Relaxed structures from a DFT study of these cases:
- a 2-atom Au cluster on bare wurtzite ZnO(10-10)
- a single Au adatom on bare wurtzite ZnO(10-10)
- a 3-atom Au cluster on bare wurtzite ZnO(10-10)
- a 4-atom Au cluster on bare wurtzite ZnO(10-10)
- a 5-atom Au cluster on bare wurtzite ZnO(10-10)
- a 6-atom Au cluster on bare wurtzite ZnO(10-10)

They can include metastable forms and reference structures, such as a clean host or a free molecule. Learned potentials proposed many of the starting structures, and made any amorphous part.

A slab (Au6O64Zn64), relaxed in rev-vdW-DF2 with the first 64 atoms held:
134
Lattice="12.9027 0 0 0 10.3924 0 0 0 27.8" pbc="T T F"
O 1.607 1.972 2
O 4.833 1.972 2
O 8.059 1.972 2
O 11.284 1.972 2
O 1.607 7.168 2
O 4.833 7.168 2
O 8.059 7.168 2
O 11.284 7.168 2
Zn 1.607 0.163 2.344
Zn 4.833 0.163 2.344
Zn 8.059 0.163 2.344
Zn 11.284 0.163 2.344
Zn 1.607 5.359 2.344
Zn 4.833 5.359 2.344
Zn 8.059 5.359 2.344
Zn 11.284 5.359 2.344
Zn 3.22 2.578 2.815
Zn 6.446 2.578 2.815
Zn 9.671 2.578 2.815
Zn 12.897 2.578 2.815
Zn 3.22 7.774 2.815
Zn 6.446 7.774 2.815
Zn 9.671 7.774 2.815
Zn 12.897 7.774 2.815
O 3.22 4.541 2.964
O 6.446 4.541 2.964
O 9.671 4.541 2.964
O 12.897 4.541 2.964
O 3.22 9.737 2.964
O 6.446 9.737 2.964
O 9.671 9.737 2.964
O 12.897 9.737 2.964
O 3.22 1.941 4.765
O 6.446 1.941 4.765
O 9.671 1.941 4.765
O 12.897 1.941 4.765
O 3.22 7.137 4.765
O 6.446 7.137 4.765
O 9.671 7.137 4.765
O 12.897 7.137 4.765
Zn 3.22 5.179 4.878
Zn 6.446 5.179 4.878
Zn 9.671 5.179 4.878
Zn 12.897 5.179 4.878
Zn 3.22 10.376 4.878
Zn 6.446 10.376 4.878
Zn 9.671 10.376 4.878
Zn 12.897 10.376 4.878
Zn 1.607 2.556 5.675
Zn 4.833 2.556 5.675
Zn 8.059 2.556 5.675
Zn 11.284 2.556 5.675
Zn 1.607 7.752 5.675
Zn 4.833 7.752 5.675
Zn 8.059 7.752 5.675
Zn 11.284 7.752 5.675
O 1.607 4.53 5.758
O 4.833 4.53 5.758
O 8.059 4.53 5.758
O 11.284 4.53 5.758
O 1.607 9.726 5.758
O 4.833 9.726 5.758
O 8.059 9.726 5.758
O 11.284 9.726 5.758
O 1.594 1.94 7.585
O 4.833 1.94 7.586
O 8.072 1.94 7.585
O 11.284 1.935 7.586
O 1.608 7.135 7.588
O 4.833 7.131 7.575
O 8.058 7.135 7.588
O 11.284 7.147 7.62
Zn 1.6 5.161 7.66
Zn 4.833 5.16 7.66
Zn 8.065 5.161 7.66
Zn 11.284 5.166 7.67
Zn 1.585 10.339 7.658
Zn 4.833 10.337 7.659
Zn 8.081 10.339 7.658
Zn 11.284 10.331 7.669
Zn 3.213 2.548 8.501
Zn 6.452 2.548 8.501
Zn 9.678 2.565 8.516
Zn 12.89 2.565 8.516
Zn 3.229 7.77 8.543
Zn 6.437 7.77 8.543
O 3.215 4.524 8.614
O 6.45 4.524 8.614
O 9.669 4.544 8.642
O 12.899 4.544 8.642
Zn 0.02 7.758 8.571
Zn 9.646 7.758 8.571
O 3.207 9.746 8.567
O 6.459 9.746 8.567
O 9.678 9.736 8.621
O 12.89 9.736 8.621
O 3.197 1.91 10.434
O 6.469 1.91 10.434
O 9.69 1.915 10.447
O 12.878 1.915 10.447
O 3.248 7.143 10.417
O 6.417 7.143 10.418
Zn 3.215 5.186 10.507
Zn 6.45 5.186 10.507
O 0.049 7.154 10.508
O 9.617 7.154 10.508
Zn 3.192 10.281 10.526
Zn 6.474 10.281 10.527
Zn 9.696 5.191 10.577
Zn 12.873 5.191 10.577
Zn 9.677 10.301 10.591
Zn 12.891 10.301 10.591
Zn 4.833 2.586 11.138
Zn 11.284 2.74 11.134
Zn 11.284 7.906 11.144
Zn 1.591 2.643 11.152
Zn 8.074 2.642 11.152
O 4.833 9.768 11.324
O 4.833 4.46 11.408
Zn 4.833 7.877 11.412
O 1.604 9.762 11.446
O 8.062 9.762 11.447
O 1.595 4.501 11.488
O 8.071 4.501 11.488
O 11.284 4.566 11.481
Zn 1.692 7.878 11.454
Zn 7.973 7.878 11.455
O 11.284 9.74 11.473
Au 2.082 5.966 13.15
Au 7.585 5.966 13.15
Au 4.834 5.901 13.22
Au 3.358 8.102 13.968
Au 6.31 8.102 13.968
Au 4.835 10.184 14.581
